Relaxed structures: amorphous La51Al34Zr15 oxynitride with 16% N

A learned potential made each cell by melting and quenching, and DFT then relaxed it at 0 K.

A cell of the glass, with its volume free (Al13La20N9O48Zr6), relaxed in r2SCAN+rVV10:
96
Lattice="11.4408 0 0 0 11.4408 0 0 0 11.4408" pbc="T T T"
O 7.126 1.834 0.043
Al 6.074 3.234 0.102
Zr 7.407 6.382 0.115
O 3.509 5.969 0.271
Zr 7.338 11.313 0.451
O 6.933 4.561 0.878
O 9.921 3.541 0.998
La 1.304 7.622 1.064
O 4.726 3.089 1.182
Al 10.048 5.276 1.244
O 0.817 10.804 1.352
O 9.033 10.895 1.397
O 1.818 3.399 1.49
O 6.462 7.28 1.591
La 0.162 1.831 1.733
O 0.221 5.62 1.831
O 3.476 11.428 1.793
O 2.91 8.821 2.146
La 5.256 9.142 2.204
O 6.385 11.216 2.259
La 4.858 5.388 2.444
Al 2.174 10.42 2.377
Al 1.559 4.706 2.619
O 9.068 5.649 2.644
O 2.621 6.063 2.798
La 4.671 1.558 3.038
La 8.112 3.561 3.001
O 10.201 2.582 3.409
O 0.359 8.069 3.4
La 8.066 10.765 3.786
O 4.265 3.656 3.925
O 4.922 7.28 3.955
O 7.006 1.567 4.077
O 2.013 10.314 4.121
O 1.642 1.599 4.233
La 10.672 6.222 4.189
O 0.991 4.409 4.273
O 6.714 5.183 4.28
La 2.64 7.68 4.488
O 6.544 9.222 4.515
O 10.136 0.096 4.643
Al 10.238 1.784 4.931
Zr 6.754 7.117 4.972
Al 2.396 0.274 5.137
O 4.129 0.42 5.112
Al 1.372 2.999 5.246
La 11.422 9.769 5.268
O 8.907 7.644 5.38
O 8.802 2.626 5.639
Al 7.348 1.603 5.809
La 4.788 4.152 5.998
O 3.279 6.008 6.044
O 11.271 2.53 6.191
O 0.555 7.566 6.196
La 5.239 10.397 6.511
O 2.461 3.22 6.599
N 10.27 5.217 6.641
O 1.56 11.225 6.597
N 7.636 11.372 6.583
O 6.198 2.477 6.773
O 3.575 8.691 6.774
Al 9.759 3.513 6.857
N 6.014 6.767 6.859
Zr 10.044 7.169 7.119
Al 4.177 7.058 7.178
La 1.412 5.308 7.479
O 10.462 9.601 7.49
Zr 8.521 10.043 7.931
O 6.561 9.104 8.218
La 1.283 1.434 8.409
O 9.098 2.884 8.363
Al 6.949 7.329 8.413
La 1.533 8.806 8.48
N 3.253 6.554 8.704
N 8.77 7.702 8.671
O 11.406 6.869 8.783
O 5.168 11.309 8.829
La 6.825 1.802 8.873
O 1.065 3.817 9.283
O 1.268 10.812 9.532
Al 6.269 10.158 9.613
N 8.059 10.938 9.749
O 2.93 1.645 9.909
O 5.455 3.4 9.934
N 6.229 6.795 10.001
Al 10.126 7.294 9.971
La 10.325 3.642 10.146
Zr 4.186 7.189 10.337
O 2.852 8.729 10.555
O 11.179 1.567 10.776
La 3.062 3.72 10.782
La 3.413 11.066 10.829
O 11.129 8.462 10.851
La 10.702 10.717 10.966
N 9.485 6.05 11.139
N 5.752 9.961 11.324

A cell of the glass, with its volume free (Al15La21N10O51Zr6), relaxed in r2SCAN+rVV10:
103
Lattice="11.522 0 0 0 11.522 0 0 0 11.522" pbc="T T T"
Al 9.24 1.914 0.075
O 7.938 0.559 0.262
O 5.072 1.979 0.32
O 10.497 6.267 0.406
La 3.61 9.107 0.435
O 2.281 2.616 0.453
Zr 1.005 6.531 0.451
O 6.48 9.596 0.504
O 5.233 7.138 0.593
Al 6.813 7.877 0.618
N 9.439 9.553 0.847
La 0.24 10.735 1.07
O 3.812 4.669 1.167
Al 7.832 10.547 1.173
Zr 3.382 1.107 1.273
O 0.745 4.505 1.505
Al 4.192 6.254 1.721
O 2.628 7.151 1.659
O 9.126 2.187 1.907
La 6.65 1.854 2.048
Al 2.432 3.903 1.976
O 7.8 7.252 1.989
La 9.961 4.618 2.163
N 2.341 10.841 2.187
O 4.839 0.55 2.798
O 2.864 2.436 2.914
N 7.89 10.997 2.929
O 7.482 4.174 2.989
O 4.561 9.18 2.958
O 0.468 1.157 3.076
O 10.809 6.925 3.204
La 9.376 8.756 3.296
Al 3.831 10.702 3.326
Zr 6.922 6.091 3.36
N 4.972 6.311 3.359
O 2.284 4.897 3.596
O 11.255 10.174 3.587
La 9.853 1.069 3.747
La 1.487 7.138 3.865
Al 1.246 11.264 3.954
Al 4.941 7.997 4.152
O 10.32 3.449 4.432
La 1.221 2.98 4.505
Al 7.239 11.217 4.576
O 6.651 7.896 4.756
O 2.901 11.013 4.797
O 7.524 1.505 4.865
Zr 7.392 3.593 5.111
N 5.499 3.572 5.179
O 7.992 5.715 5.163
O 3.673 7.79 5.329
O 5.824 10.805 5.535
O 0.546 0.387 5.602
La 3.935 5.252 5.664
O 8.521 10.55 5.672
O 1.086 8.649 5.785
La 4.566 1.47 5.923
O 1.045 5.792 5.928
Al 7.074 6.862 6.189
O 2.672 3.039 6.381
La 10.293 4.853 6.494
La 10.748 10.077 6.477
Al 0.638 7.268 6.747
O 10.414 7.444 6.665
O 5.679 6.166 6.931
La 3.097 9.557 6.869
O 8.299 3.653 7.02
Zr 6.883 9.724 7.104
La 8.163 1.371 7.494
N 7.736 7.893 7.509
O 3.415 0.225 7.664
O 0.274 3.533 7.747
Al 2.022 3.845 7.837
O 10.332 0.306 7.925
La 1.19 0.965 7.923
O 5.832 1.702 7.877
O 3.045 5.273 8.08
Al 9.385 7.491 8.13
O 5.134 9.374 8.069
O 1.239 7.483 8.37
O 1.074 10.152 8.395
O 9.566 5.812 8.625
N 7.403 10.908 8.588
La 5.741 7.087 9.119
O 2.335 2.729 9.19
Al 2.425 6.477 9.228
N 10.184 8.72 9.25
La 5.173 0.126 9.38
Al 0.529 8.811 9.415
La 8.168 4.323 9.614
O 8.663 2.016 9.762
O 3.583 7.649 9.811
O 5.986 4.885 9.911
La 9.303 11.015 9.898
La 4.079 3.77 10.532
N 1.673 5.425 10.492
La 0.444 3.36 10.729
O 7.777 7.365 10.736
Zr 9.725 7.921 11.151
N 0.749 8.554 11.246
O 3.511 11.26 11.168
O 10.808 1.019 11.289
O 9.637 3.698 11.464

A cell of the glass, with its volume free (Al13La20N9O48Zr6), relaxed in r2SCAN+rVV10:
96
Lattice="11.2916 0 0 0 11.2916 0 0 0 11.2916" pbc="T T T"
Al 8.092 3.305 0.201
La 2.411 1.756 0.276
O 6.774 2.177 0.253
O 9.541 2.338 0.48
O 7.845 7.914 0.482
La 10.348 0.046 0.592
O 4.503 3.168 0.896
O 2.177 8.056 0.883
O 5.357 8.818 0.875
Al 4.157 4.865 1.01
O 1.465 10.725 1.017
N 2.297 4.973 1.083
Al 5.299 1.589 1.261
O 8.085 4.525 1.443
Zr 7.229 9.885 1.623
La 10.862 4.076 1.657
Al 1.822 6.561 1.818
O 0.011 6.736 1.776
O 0.793 2.152 1.926
O 5.392 5.773 2.032
O 3.698 1.136 2.259
N 9.242 9.946 2.299
La 9.104 7.414 2.378
N 6.249 0.266 2.512
Al 6.792 4.81 2.615
La 1.338 9.438 2.711
O 6.944 8.561 3.245
O 6.307 3.238 3.252
Al 4.627 0.151 3.425
O 2.452 7.009 3.421
La 8.33 1.833 3.586
O 7.778 5.737 3.72
La 4.812 7.884 3.672
O 3.549 10.001 3.667
La 1.943 1.866 3.835
O 10.005 3.274 3.775
O 0.92 11.181 4.625
O 4.403 1.408 4.743
Al 5.428 2.887 4.744
O 9.169 7.767 4.816
La 7.949 9.846 5.005
O 9.359 0.413 5.155
Al 7.922 6.517 5.241
O 1.643 3.581 5.312
O 4.707 4.405 5.266
La 2.5 5.809 5.62
O 6.827 2.268 5.689
O 5.705 9.944 5.707
O 6.274 6.634 5.839
O 3.682 7.847 5.847
La 10.602 4.22 5.891
Al 10.898 11.272 5.886
O 0.361 6.545 6.006
La 2.391 9.694 6.03
Al 5.471 5.21 6.615
O 8.883 5.886 6.553
Zr 10.206 7.783 6.718
N 11.204 9.611 6.754
La 5.239 0.583 7.054
O 8.223 8.739 7.074
O 0.034 1.016 7.253
Al 7.435 2.811 7.274
O 9.092 3.267 7.335
O 2.9 0.009 7.455
La 5.625 8.289 7.489
La 2.124 2.406 7.647
O 4.364 2.659 7.565
O 6.681 4.423 7.604
O 4.232 5.842 7.695
O 0.415 3.926 7.876
N 6.886 1.674 8.574
Zr 8.294 5.618 8.57
O 9.927 7.064 8.721
Zr 0.548 10.655 8.693
O 6.14 10.167 8.895
La 10.356 2.741 9.23
N 7.026 6.97 9.226
O 1.862 9.208 9.208
Al 3.775 6.34 9.334
La 8.412 9.015 9.456
La 5.186 3.385 9.621
O 2.06 6.165 9.568
O 4.466 7.941 9.637
O 2.709 3.387 9.817
O 0.782 1.057 9.864
O 8.317 4.156 9.969
N 10.569 9.823 10.013
Zr 6.525 0.467 10.128
La 0.451 7.687 10.349
Al 1.793 4.713 10.555
O 0.082 4.364 10.699
N 4.736 5.521 10.672
N 4.627 0.681 10.899
La 3.544 9.718 10.912
Zr 5.967 7.153 11.046
O 7.988 10.768 11.154

A cell of the glass, with its volume free (Al13La20N9O48Zr6), relaxed in r2SCAN+rVV10:
96
Lattice="11.2286 0 0 0 11.2286 0 0 0 11.2286" pbc="T T T"
O 3.837 6.163 0.196
N 1.258 7.353 0.28
La 8.541 3.731 0.403
La 4.679 3.882 0.37
O 8.568 7.656 0.425
O 6.814 5.474 0.47
N 4.552 1.33 0.615
Al 5.004 7.48 0.551
Al 2.151 8.911 0.815
O 10.485 4.97 0.989
O 3.91 8.772 0.96
O 10.169 2.239 1.077
Al 2.357 6.275 1.249
La 9.281 0.002 1.329
O 1.659 1.832 1.286
Zr 2.897 0.373 1.412
O 2.198 4.535 1.62
N 10.571 9.125 1.565
Zr 10.531 6.957 1.663
Al 7.791 8.206 1.928
O 6.076 7.63 1.972
O 2.031 9.656 2.436
O 7.711 9.821 2.541
La 0.326 3.307 2.627
O 7.702 3.229 2.686
O 3.168 6.557 2.839
N 4.849 3.928 2.933
La 6.707 5.463 2.943
Al 3.278 4.751 3.04
O 8.672 7.027 2.999
La 5.683 1.627 3.091
N 3.831 0.142 3.333
N 0.425 6.923 3.268
Zr 0.22 9.453 3.37
La 4.292 8.809 3.533
N 10.233 0.087 3.586
Al 1.852 6.547 4.423
O 10.41 4.132 4.461
O 1.314 2.045 4.646
O 2.418 4.777 4.557
O 7.177 0.794 4.803
La 8.587 2.655 4.841
La 8.346 9.942 4.825
Al 0.024 0.795 4.889
O 5.676 6.384 4.859
Zr 2.924 0.725 5.022
O 2.649 8.045 4.964
La 9.894 6.414 5.111
O 10.493 8.72 5.127
O 1.151 10.703 5.206
O 5.96 9.233 5.341
O 4.482 2 5.371
La 4.734 4.328 5.784
O 0.905 6.301 6.019
Al 6.203 7.604 6.029
O 10.366 1.664 6.155
O 6.922 3.616 6.171
O 7.993 7.554 6.209
La 0.734 3.874 6.377
La 1.172 8.72 6.6
O 3.469 10.828 6.612
La 5.791 0.275 6.739
O 9.735 4.715 7.11
O 3.044 4.164 7.427
N 8.69 10.149 7.416
O 5.454 7.272 7.554
Al 8.788 8.318 7.586
O 10.301 7.431 7.974
La 10.38 0.655 8.265
La 7.855 3.45 8.312
O 7.35 1.11 8.456
O 1.48 1.973 8.548
Al 10.097 5.72 8.512
O 0.686 10.058 8.483
O 4.345 1.665 8.64
Al 3.042 2.832 8.593
Al 5.106 8.401 8.848
O 3.28 8.33 8.87
La 2.922 10.774 8.945
N 5.555 10.225 8.986
O 0.455 5.207 9.104
La 2.598 6.11 9.196
O 8.063 8.207 9.203
Zr 7.701 10.272 9.294
O 9.791 2.732 9.458
O 8.631 5.568 9.572
O 2.924 3.843 10.042
Zr 5.774 1.076 10.205
La 10.81 8.776 10.194
O 9.646 10.673 10.186
O 6.477 3.014 10.31
O 5.866 7.547 10.266
Al 7.565 6.806 10.432
La 0.577 3.184 10.577
O 7.274 0.129 11.095
O 1.969 10.397 11.108

A cell of the glass, with its volume free (Al13La20N9O48Zr6), relaxed in r2SCAN+rVV10:
96
Lattice="11.207 0 0 0 11.207 0 0 0 11.207" pbc="T T T"
Al 6.308 0.195 0.065
O 8.161 0.439 0.115
Al 3.413 7.294 0.115
La 3.573 2.154 0.287
N 7.983 3.869 0.332
O 2.351 8.732 0.302
Al 5.899 8.324 0.626
O 9.83 8.691 0.568
Zr 0.774 4.536 0.711
N 1.913 0.279 0.848
N 5.847 1.846 0.837
O 10.733 2.941 0.838
O 2.261 6.16 1.046
Zr 8.843 2.12 1.195
O 7.432 7.492 1.334
O 6.181 10.023 1.405
O 10.184 0.343 1.74
O 4.521 7.667 1.706
La 0.608 7.82 1.808
O 2.18 3.478 1.875
La 8.288 5.296 2.139
O 10.765 5.705 2.058
La 8.523 9.924 2.169
La 4.183 10.586 2.547
La 0.829 1.451 2.567
La 3.571 5.473 2.828
O 5.91 5.126 2.912
N 8.48 2.748 3.098
O 10.345 8.756 3.437
La 6.192 3.033 3.877
O 1.643 7.016 3.876
O 5.174 0.878 3.972
La 6.215 7.396 4.108
N 2.429 0.205 4.195
O 7.702 9.63 4.334
O 4.845 9.299 4.365
O 8.331 5.868 4.52
O 3.728 3.471 4.578
La 10.579 6.545 4.623
O 10.911 0.88 4.826
O 4.116 6.558 5.042
La 2.787 8.723 5.209
Zr 3.677 1.527 5.335
La 9.425 2.678 5.266
La 9.752 10.071 5.44
O 0.061 4.367 5.48
Al 1.221 0.424 5.584
La 6.247 10.735 5.772
O 7.255 3.894 5.967
La 2.638 5.025 6.045
O 10.349 8.095 6.237
O 8.375 0.789 6.324
Al 7.726 5.645 6.341
O 6.798 7.184 6.288
O 1.871 1.868 6.425
O 5.492 1.96 6.359
O 0.984 10.196 6.573
O 3.954 11.041 6.618
Al 10.816 4.67 7.146
O 9.419 5.779 7.114
O 2.811 8.13 7.369
Zr 5.805 3.528 7.639
N 4.057 4.626 7.842
O 0.989 5.489 7.8
O 10.189 3.199 7.871
O 5.703 9.399 7.897
O 6.849 5.278 7.991
La 5.101 7.064 8.067
Al 1.594 9.275 8.053
Zr 9.719 7.897 8.164
O 8.646 9.716 8.2
La 8.578 1.181 8.619
Zr 4.296 11.127 8.612
La 1.369 1.974 8.685
O 3.874 1.814 8.985
N 0.356 8.235 8.988
Al 7.045 9.675 8.98
O 6.896 2.87 9.238
N 2.318 10.584 9.155
O 10.695 0.812 9.306
Al 1.089 6.527 9.264
O 6.455 0.114 9.362
La 8.791 4.724 9.47
Al 3.465 4.669 9.597
N 8.669 6.94 9.602
O 2.821 6.356 9.773
O 2.097 3.684 10.229
O 0.037 5.586 10.352
O 4.937 7.694 10.443
O 7.168 9.02 10.571
O 4.817 4.213 10.683
Al 2.781 10.319 10.916
La 11.063 10.525 10.859
O 4.457 10.859 10.901
Al 6.334 3.262 10.961
Al 8.437 7.886 11.059

A cell of the glass, with its volume free (Al15La21N10O51Zr6), relaxed in r2SCAN+rVV10:
103
Lattice="11.5554 0 0 0 11.5554 0 0 0 11.5554" pbc="T T T"
Al 2.281 1.413 0.02
O 3.137 3 0.125
Zr 3.038 5.357 0.325
O 7.837 0.241 0.452
La 4.214 9.732 0.472
O 1.067 5.433 0.576
La 8.471 5.923 0.802
Al 8.704 1.76 0.904
La 11.367 3.405 0.973
O 9.776 7.981 1.132
La 0.456 7.601 1.304
N 5.354 11.546 1.312
La 0.144 11.092 1.357
O 7.019 7.762 1.503
O 1.94 0.952 1.666
O 10.193 1.319 1.737
La 5.5 3.308 1.878
O 2.06 9.567 1.85
Al 6.953 0.188 2.107
N 3.948 5.425 2.102
O 7.577 1.926 2.373
O 9.725 4.687 2.38
N 6.866 5.128 2.572
Zr 5.651 6.844 2.744
O 4.541 8.841 2.761
O 0.777 3.544 2.918
O 10.551 10.172 3.143
La 8.916 8.308 3.322
O 11.183 7.294 3.416
Al 2.994 9.469 3.371
O 7.602 10.751 3.38
La 2.19 2.006 3.726
O 4.352 3.188 3.896
Zr 8.279 4.278 3.857
Al 3.63 4.844 3.967
La 9.576 0.651 4.053
O 6.771 7.795 4.248
La 11.457 5.165 4.417
O 2.218 8.387 4.449
O 3.43 10.877 4.487
O 4.696 6.101 4.605
O 0.374 0.881 4.697
O 9.595 2.908 4.664
La 5.773 9.855 4.752
N 2.184 4.764 5.139
O 8.89 5.714 5.127
La 0.104 9.141 5.07
O 7.011 3.745 5.501
O 9.411 8.596 5.686
O 2.957 1.722 6.033
La 6.516 6.297 6.102
La 2.839 7.001 6.149
Al 2.948 11.525 6.099
O 4.889 8.405 6.174
O 0.452 7.228 6.309
Al 0.044 0.538 6.392
N 9.912 11.418 6.403
La 5.262 2.605 6.509
O 1.338 10.788 6.557
La 9.12 3.25 6.883
O 11.093 4.567 6.903
O 6.85 10.769 6.998
La 1.709 3.624 7.211
Zr 8.845 9.892 7.201
O 4.302 4.446 7.252
La 10.042 6.743 7.39
O 0.1 1.796 7.623
O 7.618 7.881 7.661
N 3.651 11.07 7.725
Al 2.068 10.237 8.148
N 7.367 2.075 8.227
O 8.035 5.007 8.266
O 5.261 6.671 8.33
O 10.302 8.937 8.316
La 5.268 9.179 8.296
Al 7.102 0.278 8.516
O 2.658 8.605 8.478
Al 4.108 5.44 8.666
O 2.391 5.907 8.655
O 3.913 2.207 8.922
O 8.535 10.928 9.101
Al 4.086 0.465 9.208
O 0.763 10.632 9.195
Zr 7.139 6.701 9.396
La 10.557 0.811 9.516
Al 2.103 7.387 9.63
Al 11.287 9.298 9.706
N 5.748 11.355 9.713
Zr 7.518 3.373 9.906
O 4.299 4.753 10.244
O 8.844 7.247 10.229
O 0.55 7.871 10.263
O 6.282 8.377 10.316
Al 4.397 3.014 10.385
O 3.162 0.15 10.719
O 6.964 5.191 10.768
O 0.62 1.619 10.996
N 9.131 2.841 11.042
O 10.531 10.239 11.008
N 5.992 2.482 11.086
O 3.074 7.271 11.134
La 8.265 9.32 11.204
Al 6.106 0.653 11.282
